Relaxed structures from a DFT study of a vacancy of O next to a vacancy of Ti in SrTiO3 (I4/mcm); on the O site with 4 Sr and 2 Ti at a mean 2.49 Å

They can include metastable forms, forms that only their symmetry keeps from distorting, and reference structures, such as a clean host or a free molecule. Many lattices were held, and may come from another functional. Learned potentials proposed many of the starting structures, and made any amorphous part.

A supercell with the defect (77 O, 26 Sr and 25 Ti atoms, charge -1, net moment 1 μB), relaxed in HSE06:
128
Lattice="11.0356 -5.5178 0 8.2767 8.2767 3.913 -2.7588 2.759 11.7386" pbc="T T T"
O 8.079 -2.657 1.914
Sr 11.065 -2.74 1.923
O 5.608 0.062 1.903
O 11.126 0.074 1.894
O 2.735 2.846 1.929
Sr 2.807 0.023 1.956
Sr 8.262 -0.013 1.968
Sr 5.521 2.754 1.984
O 9.649 -4.177 3.65
O 9.682 -1.382 3.741
O 1.275 1.369 3.724
O 9.69 4.11 3.742
O 4.152 -1.371 3.772
O 4.084 1.363 3.842
O 9.597 1.358 3.823
O 4.104 4.087 3.829
O 15.174 4.132 3.781
O 12.442 4.197 3.809
Ti 8.285 -2.787 3.902
O 6.902 -1.323 3.945
O 12.404 -1.338 3.917
Ti 11.035 -0.03 3.939
O 6.859 1.419 3.949
O 12.355 1.446 3.935
O 15.093 1.351 3.893
Ti 8.273 2.716 3.946
Ti 13.818 2.713 3.943
Ti 2.808 2.769 3.918
O 6.898 4.136 3.874
Ti 11.072 5.428 3.909
Ti 5.517 -0.037 3.954
Ti 5.584 5.533 3.984
O 6.767 6.836 4.057
O 9.7 6.801 4.398
O 8.401 -2.724 5.735
O 5.41 0.011 5.826
O 10.935 0.008 5.804
O 2.757 2.746 5.816
Sr 16.537 2.749 5.836
O 8.352 2.822 5.811
O 13.808 2.863 5.806
O 10.985 5.46 5.792
Sr 11.055 -2.716 5.894
Sr 2.801 0.019 5.925
Sr 8.274 -0.028 5.881
Sr 13.795 -0.033 5.887
Sr 5.505 2.736 5.889
Sr 11.033 2.717 5.897
O 5.379 5.404 5.859
Sr 8.245 5.449 5.894
Sr 13.788 5.514 5.895
O 6.946 6.948 7.529
O 9.63 6.979 7.627
O 6.867 -1.381 7.714
O 1.405 1.371 7.73
O 6.919 1.392 7.682
O 12.435 1.396 7.687
O 1.341 4.16 7.716
Ti 8.293 -2.816 7.847
O 9.631 -1.296 7.82
O 9.693 1.463 7.805
O 15.191 1.455 7.767
O 6.859 4.149 7.783
O 12.354 4.173 7.786
O 15.142 4.195 7.826
Ti 5.517 5.474 7.838
Ti 5.543 -0.053 7.875
Ti 11.03 -0.033 7.866
O 4.162 1.463 7.85
Ti 2.733 2.716 7.882
Ti 8.278 2.693 7.879
Ti 13.802 2.721 7.852
O 4.097 4.211 7.898
O 9.612 4.213 7.864
Ti 11.014 5.501 7.875
Ti 8.276 8.254 7.972
O 8.289 -2.846 9.616
O 5.624 0.034 9.731
O 11.113 0.057 9.725
O 2.613 2.796 9.728
O 8.196 2.762 9.732
O 13.739 2.755 9.708
O 5.629 5.676 9.711
O 11.014 5.692 9.717
O 8.235 8.219 9.737
Sr 2.803 -0.008 9.793
Sr 5.527 2.733 9.797
Sr 11.039 2.731 9.807
Sr 2.758 5.506 9.809
Sr 8.282 5.461 9.831
Sr 13.803 5.503 9.788
Sr 5.463 8.269 9.817
Sr -0.086 2.803 9.886
Sr 8.3 -0.212 9.96
O 4.077 1.429 11.585
O 15.209 4.14 11.563
O 4.208 4.153 11.563
O 9.702 4.161 11.592
O 6.963 9.724 11.585
O 9.809 -1.321 11.725
O 9.617 1.404 11.654
O 12.392 1.528 11.735
O 1.482 4.266 11.748
O 6.957 4.254 11.706
O 12.453 4.255 11.651
O 4.101 6.916 11.681
Ti 11.037 -0.051 11.791
Ti 5.536 -0.04 11.795
O 1.355 1.45 11.757
O 6.846 1.499 11.775
Ti 2.76 2.721 11.76
Ti 8.284 2.723 11.763
Ti 13.791 2.74 11.779
Ti 5.51 5.491 11.774
Ti 11.059 5.489 11.803
O 9.589 6.936 11.804
O 6.856 7.008 11.814
O 12.362 7 11.76
Ti 8.241 8.27 11.843
O 6.846 -1.221 11.868
O 5.425 5.486 13.633
O 10.984 5.465 13.647
Sr 11.06 2.741 13.719
O 13.834 2.853 13.651
Sr 8.271 5.454 13.697
O 8.18 8.512 13.711
Sr 5.478 8.325 13.797
Sr 13.991 5.496 13.876
